Relaxed structures from a DFT study of interstitial H in amorphous In-Ga-Zn oxide (In:Ga:Zn = 4:2:3)

They can include metastable forms and reference structures, such as a clean host or a free molecule. Learned potentials proposed many of the starting structures, and made any amorphous part.

A periodic cell (Ga16HIn32O96Zn24, charge +1), relaxed in r2SCAN:
169
Lattice="12.9054 0 0 0 12.9054 0 0 0 12.9054" pbc="T T T"
O 11.144 4.057 0.033
Ga 11.37 5.884 0.022
O 11.169 8.998 0.002
O 9.41 1.661 0.096
O 11.937 12.062 0.056
O 0.226 6.549 0.436
O 8.622 10.537 0.353
O 2.533 4.303 0.636
In 9.054 8.383 0.716
In 0.275 8.702 0.735
In 6.371 10.475 0.773
O 6.606 1.071 0.881
In 11.265 1.058 0.851
O 5.146 6.277 0.914
O 0.499 1.312 1.12
Zn 6.271 2.993 1.125
O 10.014 6.546 1.101
O 6.984 8.429 1.101
O 2.334 8.931 1.273
In 10.712 10.751 1.254
O 3.437 1.816 1.357
Ga 3.135 12.893 1.372
Zn 8.326 0.561 1.492
Zn 1.599 2.881 1.521
O 7.981 3.898 1.493
O 4.607 11.785 1.458
Zn 3.897 5.056 1.885
O 9.964 12.541 1.996
O 12.619 10.202 2.098
Zn 0.837 6.108 2.543
In 6.34 6.999 2.451
O 5.242 3.811 2.604
O 9.711 9.232 2.59
O 6.943 11.255 2.688
O 12.063 5.321 2.781
O 2.724 6.21 2.915
O 11.485 1.735 3.027
Zn 2.472 8.33 3.046
Zn 4.237 2.154 3.14
Ga 8.471 3.294 3.095
Ga 5.354 12.056 3.145
O 2.385 12.769 3.07
In 10.173 6.213 3.18
In 0.565 0.882 3.32
O 8.537 1.439 3.365
O 1.154 3.016 3.424
O 8.128 6.519 3.428
O 0.558 7.873 3.52
In 8.162 9.909 3.74
O 5.466 0.805 3.903
In 11.956 3.593 3.88
O 6.356 8.655 3.936
Ga 12.819 10.396 3.861
In 10.218 0.208 3.992
O 9.859 4.157 3.965
O 12.213 12.16 4.115
O 4.226 11.133 4.282
O 5.455 6.038 4.359
O 7.284 3.425 4.582
Zn 7.077 1.403 4.682
Ga 5.513 4.162 4.655
Zn 3.515 6.396 4.738
O 3.914 3.16 4.783
Ga 2.704 12.151 4.845
O 3.25 8.375 4.852
O 9.051 11.503 4.919
Ga 12.465 7.718 5.042
O 11.772 9.443 5.041
O 1.37 10.754 5.078
O 11.012 6.605 5.169
In 7.24 7.125 5.232
O 1.411 0.774 5.344
In 5.008 9.49 5.254
In 1.976 3.489 5.448
Zn 8.867 4.067 5.707
O 8.496 8.812 5.737
O 12.812 3.665 5.778
O 10.864 0.723 5.913
O 2.517 5.477 6.068
In 10.148 10.101 6.215
In 12.649 12.516 6.238
O 8.314 5.758 6.438
In 2.044 9.328 6.445
O 6.321 10.799 6.415
Zn 7.843 12.073 6.456
O 7.928 1.155 6.596
O 5.816 4.129 6.602
O 0.638 7.751 6.613
O 3.29 12.295 6.629
O 10.028 3.245 6.975
In 10.014 6.74 7.039
O 6.211 7.669 7.037
Zn 2.354 1.006 7.222
Ga 9.794 1.45 7.179
O 4.012 9.563 7.234
Ga 1.674 6.338 7.45
O 11.575 11.108 7.424
Zn 4.815 11.553 7.429
Zn 6.937 2.626 7.514
O 2.544 2.96 7.534
In 11.961 3.835 7.637
O 10.522 8.544 7.667
H 4.201 8.735 7.716
In 7.364 9.355 7.668
Zn 4.322 3.663 7.804
O 8.766 10.935 7.771
In 6.67 5.698 7.937
O 0.688 0.126 7.982
O 0.551 5.237 8.361
In 12.256 9.3 8.448
O 1.349 9.948 8.385
O 10.85 5.508 8.542
O 2.839 7.22 8.606
O 10.376 0.779 8.786
O 5.449 2.212 8.754
O 7.752 3.947 8.765
Zn 10.24 11.595 8.953
O 8.128 6.786 9.126
O 2.888 0.832 9.229
O 12.659 2.676 9.231
O 5.157 4.928 9.16
O 5.332 12.028 9.17
In 1.955 11.82 9.308
Zn 12.315 0.75 9.392
Ga 4.682 0.763 9.6
In 1.783 2.895 9.607
Ga 12.309 6.016 9.737
O 0.034 7.733 9.744
O 6.85 9.5 9.765
Zn 3.842 6.035 9.949
In 9.233 5.087 9.965
In 1.988 8.569 10.096
O 11.183 10.033 10.105
In 6.468 3.398 10.386
O 3.188 10.405 10.392
O 10.161 3.286 10.468
Ga 7.313 7.788 10.463
Zn 5.196 10.6 10.554
O 0.419 12.394 10.6
O 2.922 4.31 10.674
O 9.511 12.124 10.68
In 9.519 1.278 10.841
O 7.424 1.552 10.839
O 0.082 4.763 10.998
Zn 10.763 8.373 11.048
O 10.861 6.396 11.117
O 5.874 6.936 11.155
In 8.314 10.62 11.193
Ga 11.832 3.308 11.287
O 4.717 1.102 11.42
O 2.953 7.119 11.44
O 8.737 8.473 11.431
Zn 12.293 10.897 11.458
O 11.901 1.505 11.647
O 1.713 2.031 11.585
O 7.938 4.695 11.614
O 0.963 9.577 11.797
O 6.502 11.637 11.827
Ga 6.389 0.586 12.038
In 1.713 5.528 12.079
Ga 0.736 0.515 12.206
In 3.571 2.761 12.234
O 5.48 3.674 12.296
Zn 6.343 5.488 12.424
O 4.804 9.608 12.441
Zn 4.608 7.7 12.502
In 2.817 10.318 12.63
Zn 9.177 3.671 12.87
O 2.18 12.278 12.863

A periodic cell (Ga16HIn32O96Zn24, charge +1), relaxed in HSE06:
169
Lattice="12.9054 0 0 0 12.9054 0 0 0 12.9054" pbc="T T T"
O 11.135 4.094 0.028
Ga 11.359 5.917 0.015
O 11.158 9.002 0.005
O 9.454 1.655 0.08
O 11.898 12.045 0.05
O 0.22 6.562 0.432
O 8.603 10.547 0.354
O 2.529 4.305 0.626
In 9.047 8.4 0.725
In 0.259 8.716 0.729
In 11.289 1.029 0.845
In 6.359 10.474 0.783
O 6.629 1.082 0.868
O 5.172 6.289 0.936
O 0.508 1.299 1.122
Zn 6.275 3.001 1.127
O 10.025 6.576 1.12
O 6.989 8.441 1.123
O 2.302 8.954 1.27
In 10.695 10.753 1.255
O 3.44 1.818 1.356
Ga 3.131 12.896 1.376
Zn 8.356 0.597 1.481
Zn 1.619 2.87 1.538
O 7.998 3.876 1.505
O 4.614 11.812 1.463
Zn 3.902 5.071 1.879
O 9.977 12.549 2.001
O 12.592 10.194 2.1
Zn 0.821 6.122 2.528
In 6.359 7.01 2.467
O 5.24 3.81 2.607
O 9.689 9.268 2.579
O 6.913 11.221 2.704
O 12.062 5.304 2.802
O 2.718 6.213 2.911
O 11.505 1.729 3.033
Zn 2.45 8.327 3.039
Ga 8.481 3.29 3.111
Ga 5.352 12.071 3.145
O 2.385 12.785 3.075
Zn 4.246 2.159 3.152
In 10.175 6.186 3.183
In 0.567 0.88 3.332
O 8.555 1.441 3.372
O 1.165 3 3.441
O 8.138 6.526 3.444
O 0.542 7.867 3.514
In 8.156 9.912 3.747
O 5.482 0.812 3.904
In 11.971 3.58 3.886
Ga 12.803 10.398 3.857
In 10.227 0.204 3.989
O 9.871 4.147 3.971
O 6.359 8.645 3.957
O 12.214 12.16 4.123
O 4.222 11.152 4.277
O 5.469 6.037 4.367
O 7.292 3.428 4.587
Zn 7.092 1.412 4.685
Ga 5.522 4.168 4.662
Zn 3.518 6.409 4.729
O 3.914 3.184 4.788
O 3.258 8.386 4.836
Ga 2.683 12.138 4.843
O 9.057 11.499 4.916
Ga 12.458 7.725 5.035
O 11.758 9.441 5.028
O 1.376 10.723 5.047
O 11.009 6.611 5.167
In 7.25 7.127 5.247
In 4.998 9.512 5.222
O 1.386 0.735 5.349
In 1.987 3.519 5.456
Zn 8.885 4.077 5.713
O 8.481 8.828 5.73
O 12.825 3.662 5.778
O 10.855 0.717 5.911
O 2.517 5.492 6.069
In 10.142 10.083 6.21
In 12.626 12.517 6.244
O 8.331 5.766 6.449
In 2.044 9.33 6.432
O 6.309 10.793 6.415
Zn 7.854 12.055 6.451
O 7.936 1.147 6.606
O 5.834 4.121 6.61
O 0.653 7.759 6.585
O 3.28 12.284 6.619
O 10.051 3.238 6.975
In 10.038 6.724 7.042
O 6.246 7.645 7.063
Zn 2.334 0.991 7.215
Ga 9.8 1.45 7.182
O 4.011 9.54 7.204
Ga 1.662 6.352 7.44
O 11.564 11.096 7.403
Zn 4.801 11.542 7.427
Zn 6.932 2.609 7.531
O 2.555 2.952 7.531
In 11.977 3.836 7.635
O 10.549 8.527 7.642
H 4.2 8.717 7.683
In 7.342 9.359 7.66
Zn 4.337 3.658 7.809
O 8.761 10.906 7.761
In 6.688 5.685 7.95
O 0.676 0.099 7.983
O 0.524 5.265 8.339
In 12.253 9.313 8.446
O 1.345 9.947 8.37
O 10.842 5.495 8.548
O 2.825 7.218 8.607
O 10.381 0.773 8.787
O 5.448 2.205 8.773
O 7.754 3.933 8.776
Zn 10.22 11.585 8.946
O 2.878 0.815 9.223
O 12.693 2.679 9.204
O 5.171 4.93 9.166
O 8.132 6.756 9.159
O 5.297 12.023 9.173
In 1.939 11.81 9.307
Zn 12.322 0.765 9.396
Ga 4.666 0.76 9.607
In 1.801 2.867 9.604
Ga 12.301 6.026 9.732
O 0.034 7.739 9.719
O 6.853 9.495 9.758
Zn 3.819 6.016 9.931
In 9.235 5.065 9.968
In 1.978 8.561 10.09
O 11.191 10.047 10.092
In 6.475 3.39 10.391
O 3.165 10.393 10.39
O 10.172 3.27 10.471
Ga 7.324 7.794 10.461
Zn 5.182 10.597 10.56
O 0.433 12.406 10.611
O 2.907 4.302 10.663
O 9.46 12.128 10.654
In 9.509 1.273 10.833
O 7.425 1.553 10.85
O 0.073 4.775 10.994
O 10.862 6.414 11.112
Zn 10.745 8.395 11.051
O 5.895 6.953 11.178
In 8.291 10.629 11.209
Ga 11.827 3.324 11.312
O 4.72 1.117 11.418
O 2.939 7.107 11.435
O 8.729 8.497 11.44
Zn 12.304 10.906 11.455
O 1.754 2.029 11.579
O 7.943 4.676 11.609
O 11.947 1.526 11.66
O 0.955 9.567 11.791
O 6.485 11.635 11.837
Ga 6.382 0.585 12.039
In 1.704 5.521 12.073
Ga 0.77 0.539 12.198
In 3.581 2.775 12.24
O 5.481 3.68 12.288
Zn 6.348 5.493 12.415
Zn 4.609 7.698 12.497
O 4.781 9.614 12.46
In 2.796 10.311 12.623
Zn 9.182 3.663 12.876
O 2.181 12.27 12.872

A periodic cell (Ga16HIn32O96Zn24, charge -1), relaxed in r2SCAN:
169
Lattice="12.9054 0 0 0 12.9054 0 0 0 12.9054" pbc="T T T"
O 9.469 1.616 0.119
O 11.175 4.024 0.088
Ga 11.357 5.857 0.115
O 11.124 8.837 0.075
O 11.719 11.96 0.05
O 8.607 10.423 0.32
O 0.206 6.551 0.41
O 2.54 4.254 0.554
In 8.989 8.268 0.704
In 6.384 10.407 0.74
In 0.258 8.694 0.783
O 6.635 0.997 0.861
In 11.317 0.954 0.859
O 5.136 6.184 0.94
O 0.543 1.298 1.046
Zn 6.201 2.891 1.14
O 9.901 6.426 1.095
O 6.928 8.337 1.091
Ga 3.205 0.042 1.335
O 3.487 1.855 1.258
In 10.595 10.655 1.265
O 7.927 3.818 1.446
O 2.288 8.99 1.354
O 4.651 11.823 1.419
Zn 8.359 0.551 1.522
Zn 1.627 2.874 1.494
Zn 3.873 4.934 1.891
O 12.48 10.177 2.103
O 9.961 12.482 2.066
In 6.267 6.969 2.502
O 5.208 3.698 2.635
Zn 0.851 6.118 2.621
O 9.632 9.064 2.623
O 7.079 11.228 2.59
O 12.006 5.411 2.691
O 2.692 6.004 2.924
O 11.526 1.723 3.016
O 2.57 0.153 3.14
Ga 8.448 3.321 3.074
Ga 5.512 12.033 3.067
Zn 4.154 2.047 3.219
In 10.144 6.328 3.201
Zn 2.366 8.752 3.23
O 1.127 3.101 3.35
O 8.588 1.463 3.374
O 8.077 6.439 3.438
In 0.625 0.984 3.464
O 0.536 7.856 3.53
O 5.551 0.769 3.841
In 11.934 3.661 3.77
In 8.142 9.863 3.806
Ga 12.837 10.463 3.826
O 9.842 4.197 3.923
In 10.264 0.202 4.02
O 6.353 8.626 3.983
O 4.447 10.923 4.066
O 12.345 12.223 4.197
O 1.743 10.458 4.285
O 5.42 5.992 4.359
O 7.264 3.422 4.57
Ga 2.963 11.893 4.56
Zn 7.113 1.401 4.68
Ga 5.453 4.119 4.651
Zn 3.409 6.354 4.691
O 3.859 3.112 4.824
O 3.228 8.272 4.905
O 9.073 11.467 4.929
Ga 12.482 7.78 5.081
O 11.852 9.543 5.098
O 10.981 6.713 5.169
In 7.223 7.091 5.236
In 4.962 9.356 5.398
O 1.091 1.291 5.531
In 1.888 3.433 5.5
O 12.738 4.006 5.667
Zn 8.854 4.069 5.66
O 8.544 8.743 5.796
O 10.813 0.657 5.971
O 2.536 5.417 6.122
O 3.415 12.6 6.165
In 10.162 10.117 6.273
O 6.33 10.8 6.349
O 8.304 5.732 6.443
H 0.965 11.083 6.414
In 12.653 12.578 6.381
In 1.975 9.507 6.453
Zn 7.807 12.059 6.471
O 7.915 1.141 6.596
O 5.791 4.098 6.602
O 0.68 7.788 6.634
O 9.99 3.225 6.926
In 9.95 6.806 7.029
O 6.195 7.657 7.015
O 3.868 9.862 7.109
Zn 2.341 0.988 7.184
Ga 9.758 1.444 7.213
Zn 4.657 11.639 7.313
Ga 1.71 6.369 7.447
Zn 6.925 2.621 7.49
In 11.898 3.893 7.522
O 11.504 11.151 7.568
O 2.516 2.969 7.651
O 10.582 8.551 7.686
In 7.259 9.4 7.668
Zn 4.301 3.635 7.832
O 8.731 10.916 7.79
In 6.648 5.672 7.918
O 0.689 0.191 8.126
O 0.574 5.221 8.378
O 10.833 5.529 8.519
In 12.229 9.337 8.572
O 1.31 9.888 8.604
O 2.786 7.127 8.737
O 10.338 0.823 8.836
O 5.481 2.192 8.756
O 7.772 3.922 8.752
O 3.152 0.417 8.916
Zn 10.19 11.634 8.974
O 5.572 11.949 8.998
O 12.517 2.756 9.149
O 8.106 6.749 9.111
O 5.177 4.896 9.174
In 1.936 11.76 9.385
Ga 4.833 0.637 9.517
Zn 12.331 0.829 9.478
In 1.56 3.369 9.538
Ga 12.282 5.992 9.748
O 12.881 7.705 9.85
O 6.844 9.434 9.781
In 9.223 5.077 9.96
Zn 3.932 6.091 10.004
In 1.997 8.54 10.149
O 11.106 9.992 10.224
In 6.483 3.374 10.372
Zn 5.21 10.601 10.438
Ga 7.276 7.716 10.46
O 3.244 10.391 10.485
O 10.093 3.283 10.588
O 2.936 4.435 10.695
O 9.43 12.107 10.673
O 0.433 12.373 10.687
In 9.494 1.247 10.869
O 7.415 1.527 10.86
O 0.135 4.691 10.966
O 10.854 6.287 11.149
Zn 10.797 8.282 11.108
O 5.824 6.876 11.157
In 8.334 10.522 11.153
O 4.72 1.015 11.342
O 1.795 2.021 11.302
Ga 11.789 3.317 11.332
O 8.716 8.365 11.426
O 2.963 7.176 11.542
Zn 12.299 10.884 11.499
O 11.961 1.505 11.607
O 7.918 4.692 11.609
O 0.951 9.576 11.849
O 6.508 11.567 11.783
Ga 6.376 0.515 12.023
Ga 0.865 0.616 12.133
In 3.569 2.759 12.099
In 1.719 5.592 12.121
O 5.482 3.607 12.276
Zn 6.332 5.427 12.461
O 4.799 9.552 12.533
Zn 4.63 7.663 12.587
In 2.832 10.301 12.669
Zn 9.178 3.64 12.86
O 2.196 12.289 12.889

A periodic cell (Ga16HIn32O96Zn24, charge -1), relaxed in HSE06:
169
Lattice="12.9054 0 0 0 12.9054 0 0 0 12.9054" pbc="T T T"
O 11.677 11.949 0.034
O 9.51 1.614 0.1
O 11.156 4.059 0.072
Ga 11.345 5.889 0.09
O 11.115 8.855 0.068
O 8.584 10.443 0.32
O 0.195 6.562 0.403
O 2.531 4.256 0.547
In 8.991 8.296 0.719
In 11.341 0.934 0.848
O 6.659 1.009 0.848
In 0.24 8.709 0.772
In 6.371 10.402 0.754
O 0.544 1.297 1.023
O 5.162 6.194 0.962
Zn 6.21 2.901 1.137
O 9.926 6.469 1.115
O 6.944 8.345 1.116
Ga 3.193 0.045 1.341
O 3.479 1.856 1.262
O 2.253 9.004 1.346
In 10.58 10.667 1.268
O 4.656 11.858 1.422
Zn 8.389 0.584 1.508
Zn 1.636 2.864 1.508
O 7.946 3.799 1.465
Zn 3.881 4.947 1.885
O 12.465 10.18 2.1
O 9.981 12.501 2.068
In 6.291 6.975 2.516
O 5.213 3.7 2.636
Zn 0.844 6.124 2.62
O 9.618 9.137 2.603
O 7.05 11.206 2.603
O 12.013 5.378 2.716
O 2.687 5.992 2.926
O 11.549 1.717 3.024
O 2.541 0.14 3.137
Ga 8.455 3.307 3.092
Ga 5.506 12.049 3.063
Zn 4.175 2.061 3.225
In 10.152 6.27 3.205
Zn 2.342 8.755 3.224
O 8.6 1.457 3.385
O 1.136 3.081 3.364
In 0.627 0.984 3.496
O 8.099 6.464 3.454
O 0.523 7.852 3.525
O 5.557 0.773 3.849
In 11.952 3.64 3.788
In 8.137 9.872 3.808
Ga 12.828 10.466 3.819
O 9.852 4.177 3.933
In 10.274 0.199 4.02
O 6.356 8.621 3.998
O 4.434 10.941 4.054
O 12.351 12.223 4.209
O 1.73 10.455 4.286
O 5.441 5.992 4.364
O 7.272 3.42 4.578
Ga 2.945 11.89 4.556
Zn 7.123 1.403 4.685
Ga 5.463 4.127 4.66
Zn 3.41 6.358 4.686
O 3.864 3.131 4.828
O 3.239 8.278 4.883
O 9.077 11.469 4.928
Ga 12.477 7.789 5.075
O 11.84 9.541 5.081
O 10.986 6.71 5.161
In 7.235 7.101 5.251
In 4.951 9.383 5.36
O 1.083 1.292 5.549
In 1.899 3.431 5.515
O 12.747 3.982 5.677
Zn 8.861 4.073 5.672
O 8.534 8.764 5.774
O 10.815 0.652 5.967
O 2.527 5.418 6.12
O 3.402 12.593 6.156
In 10.156 10.101 6.262
In 1.977 9.501 6.446
O 6.321 10.794 6.351
H 0.965 11.065 6.412
In 12.642 12.567 6.387
O 8.324 5.743 6.451
Zn 7.819 12.04 6.471
O 7.921 1.132 6.605
O 5.81 4.094 6.611
O 0.696 7.79 6.609
O 10.004 3.214 6.927
In 9.981 6.784 7.023
O 6.24 7.633 7.046
O 3.868 9.849 7.077
Zn 2.325 0.973 7.192
Ga 9.767 1.436 7.213
Zn 4.641 11.632 7.31
Ga 1.703 6.371 7.442
Zn 6.921 2.604 7.509
In 11.904 3.889 7.524
O 11.492 11.134 7.544
O 2.528 2.967 7.662
O 10.609 8.531 7.651
In 7.239 9.401 7.661
Zn 4.318 3.636 7.842
O 8.727 10.882 7.78
In 6.669 5.66 7.932
O 0.678 0.156 8.127
O 0.565 5.228 8.372
O 10.832 5.517 8.518
In 12.227 9.342 8.561
O 1.306 9.882 8.605
O 2.772 7.127 8.736
O 10.342 0.81 8.835
O 5.479 2.188 8.775
O 7.772 3.911 8.763
O 3.149 0.373 8.907
Zn 10.175 11.614 8.967
O 5.558 11.957 8.997
O 12.546 2.755 9.119
O 8.109 6.72 9.15
O 5.192 4.902 9.183
In 1.923 11.742 9.391
Ga 4.815 0.637 9.522
Zn 12.341 0.84 9.481
In 1.562 3.38 9.534
Ga 12.277 5.997 9.741
O 12.879 7.706 9.822
O 6.842 9.432 9.774
In 9.224 5.058 9.965
Zn 3.916 6.085 9.993
In 1.984 8.532 10.147
O 11.118 10.006 10.2
In 6.49 3.364 10.378
Zn 5.199 10.608 10.424
Ga 7.282 7.724 10.463
O 3.236 10.373 10.491
O 10.106 3.269 10.566
O 9.38 12.108 10.646
O 2.919 4.441 10.694
O 0.449 12.38 10.697
In 9.488 1.24 10.857
O 7.419 1.528 10.874
O 0.123 4.698 10.962
O 10.848 6.306 11.136
Zn 10.769 8.309 11.104
O 5.835 6.894 11.175
In 8.299 10.539 11.17
O 4.723 1.031 11.34
O 1.827 2.025 11.282
Ga 11.78 3.326 11.345
O 8.703 8.395 11.438
O 2.946 7.168 11.541
Zn 12.305 10.889 11.495
O 11.991 1.521 11.597
O 7.922 4.671 11.608
O 0.947 9.57 11.842
O 6.478 11.562 11.793
Ga 6.367 0.513 12.025
Ga 0.894 0.637 12.119
In 3.571 2.773 12.105
In 1.707 5.589 12.121
O 5.478 3.613 12.268
Zn 6.33 5.434 12.447
Zn 4.619 7.66 12.589
O 4.772 9.55 12.59
In 2.816 10.297 12.666
Zn 9.178 3.631 12.866
O 2.203 12.286 12.888

A periodic cell (Ga16HIn32O96Zn24, charge +1), relaxed in r2SCAN:
169
Lattice="12.9054 0 0 0 12.9054 0 0 0 12.9054" pbc="T T T"
O 11.147 4.074 0.018
Ga 11.364 5.901 0.028
O 11.154 8.987 0.031
O 9.411 1.662 0.095
O 11.896 12.06 0.061
O 8.607 10.531 0.345
O 0.225 6.557 0.409
O 2.536 4.309 0.617
In 9.025 8.385 0.734
In 0.261 8.707 0.769
In 6.37 10.484 0.768
O 6.605 1.06 0.864
In 11.256 1.051 0.862
O 5.152 6.266 0.917
O 0.491 1.319 1.115
Zn 6.269 2.974 1.121
O 9.988 6.544 1.087
O 6.947 8.423 1.092
O 2.34 8.909 1.248
O 3.442 1.833 1.34
In 10.693 10.748 1.268
Ga 3.137 0.009 1.373
O 4.587 11.778 1.448
Zn 8.318 0.554 1.496
Zn 1.595 2.891 1.497
O 7.974 3.896 1.484
Zn 3.9 5.031 1.879
O 9.95 12.54 2.01
O 12.628 10.24 2.103
Zn 0.831 6.077 2.526
In 6.312 7.019 2.476
O 5.245 3.796 2.597
O 9.682 9.239 2.6
O 12.037 5.322 2.728
O 6.939 11.251 2.681
O 2.712 6.187 2.877
O 11.468 1.754 3.02
Zn 2.467 8.321 3.018
Zn 4.241 2.137 3.138
Ga 8.46 3.298 3.091
Ga 5.339 12.022 3.149
O 2.401 12.838 3.085
In 10.16 6.224 3.169
In 0.556 0.92 3.323
O 8.529 1.444 3.36
O 1.139 3.053 3.393
O 8.118 6.531 3.421
O 0.528 7.865 3.441
In 8.139 9.917 3.775
O 5.47 0.785 3.877
In 11.944 3.616 3.864
Ga 12.826 10.456 3.863
In 10.207 0.221 4.002
O 9.848 4.169 3.958
O 6.334 8.659 3.966
O 12.209 12.204 4.106
O 4.194 11.096 4.248
O 5.451 6.026 4.35
O 7.279 3.416 4.581
Zn 7.067 1.389 4.678
Ga 5.508 4.153 4.654
Zn 3.504 6.386 4.693
O 3.915 3.143 4.777
O 3.204 8.342 4.796
Ga 2.748 12.202 4.837
O 9.051 11.51 4.934
Ga 12.471 7.756 4.989
O 11.789 9.48 5.032
O 11.029 6.629 5.136
O 1.356 10.849 5.108
In 7.247 7.125 5.236
In 4.952 9.46 5.299
O 1.372 0.891 5.35
In 1.964 3.421 5.429
Zn 8.87 4.049 5.703
O 8.511 8.804 5.742
O 12.809 3.738 5.756
O 10.87 0.73 5.92
O 2.528 5.44 6.022
In 10.147 10.104 6.229
In 12.665 12.531 6.231
O 8.345 5.749 6.427
In 2.073 9.389 6.435
O 6.323 10.804 6.406
Zn 7.819 12.067 6.479
O 3.398 12.487 6.543
O 7.935 1.151 6.595
O 5.819 4.119 6.598
O 0.667 7.775 6.554
O 10.035 3.242 6.976
In 10.038 6.745 7.007
O 6.243 7.619 7.046
Zn 2.364 1.039 7.245
Ga 9.793 1.448 7.185
O 3.976 9.575 7.169
Ga 1.621 6.316 7.323
O 11.577 11.12 7.432
Zn 4.701 11.423 7.434
Zn 6.93 2.608 7.505
O 2.538 2.993 7.553
In 11.969 3.836 7.623
O 10.57 8.534 7.65
In 7.302 9.364 7.661
Zn 4.322 3.67 7.798
O 8.757 10.911 7.787
In 6.704 5.675 7.922
O 0.714 0.103 7.978
H 3.562 7.772 8.035
O 0.593 5.25 8.351
O 1.357 9.954 8.426
O 10.878 5.516 8.528
O 2.889 7.231 8.506
In 12.272 9.313 8.459
O 10.38 0.774 8.791
O 5.451 2.212 8.754
O 7.769 3.927 8.756
Zn 10.234 11.59 8.948
O 5.179 4.924 9.144
O 8.133 6.76 9.15
O 5.279 12.002 9.146
O 12.67 2.67 9.199
O 2.877 0.849 9.251
In 1.957 11.836 9.34
Zn 12.325 0.748 9.367
Ga 4.678 0.752 9.574
In 1.78 2.945 9.612
Ga 12.329 6.023 9.727
O 0.126 7.711 9.689
O 6.836 9.479 9.777
In 9.25 5.078 9.951
O 11.189 10.006 10.121
Zn 4.043 5.994 10.17
In 1.979 8.625 10.151
In 6.491 3.379 10.38
O 3.177 10.422 10.436
O 10.172 3.282 10.456
Ga 7.298 7.766 10.462
Zn 5.191 10.597 10.543
O 0.405 12.406 10.61
O 2.954 4.328 10.698
O 9.516 12.106 10.68
In 9.539 1.265 10.845
O 7.444 1.537 10.828
O 0.109 4.74 10.957
O 10.898 6.41 11.104
Zn 10.731 8.375 11.076
O 5.844 6.907 11.162
In 8.304 10.607 11.182
Ga 11.833 3.315 11.289
O 4.728 1.105 11.398
O 2.963 7.131 11.399
O 8.712 8.451 11.447
Zn 12.277 10.908 11.47
O 1.708 2.061 11.583
O 7.952 4.696 11.609
O 11.901 1.514 11.651
O 0.946 9.596 11.831
O 6.498 11.632 11.811
Ga 6.394 0.58 12.02
In 1.706 5.538 12.072
Ga 0.734 0.545 12.199
In 3.583 2.757 12.224
O 5.495 3.672 12.284
O 4.799 9.613 12.445
Zn 6.381 5.471 12.465
Zn 4.631 7.72 12.56
In 2.818 10.344 12.665
Zn 9.182 3.669 12.871
O 2.167 12.301 12.872
